Relaxed crystal structures

Sr2AlUO6 (P21/c), relaxed in r2SCAN:
{"group": "P2_1/n", "cell": {"a": 5.715, "b": 5.69, "c": 8.043, "beta": 89.77}, "sites": [["Sr", "4e", 0.9962, 0.5129, 0.2486], ["Al", "2a", 0, 0, 0], ["U", "2d", 0, 0, 0.5], ["O", "4e", 0.0545, 0.9946, 0.2369], ["O", "4e", 0.7458, 0.7806, 0.0286], ["O", "4e", 0.218, 0.744, 0.9717]]}

Sr2HfTiO6 (P21), relaxed in r2SCAN:
{"group": "P2_1", "cell": {"a": 5.634, "b": 8.124, "c": 5.647, "beta": 90.04}, "sites": [["Sr", "2a", 0.5142, 0.255, 0.9962], ["Sr", "2a", 0.0111, 0.2544, 0.5083], ["Ti", "2a", 0.0009, 0.0179, 0.0054], ["Hf", "2a", 0.5009, -0.0005, 0.5003], ["O", "2a", 0.9958, 0.2387, 0.0565], ["O", "2a", 0.4935, 0.2479, 0.4431], ["O", "2a", 0.7766, 0.0256, 0.7395], ["O", "2a", 0.7407, 0.9666, 0.2258], ["O", "2a", 0.2271, 0.9655, 0.2595], ["O", "2a", 0.2626, 0.0239, 0.7765]]}

Sr2HfTiO6 (R32), relaxed in r2SCAN:
{"group": "R32", "cell": {"a": 5.666, "c": 27.685}, "sites": [["Sr", "3a", 0, 0, 0], ["Sr", "3b", 0, 0, 0.5], ["Sr", "6c", 0, 0, 0.2546], ["Ti", "6c", 0, 0, 0.374], ["Hf", "6c", 0, 0, 0.1237], ["O", "9d", 0.5391, 0, 0], ["O", "9e", 0.5551, 0, 0.5], ["O", "18f", 0.4503, 0.9904, 0.2526]]}
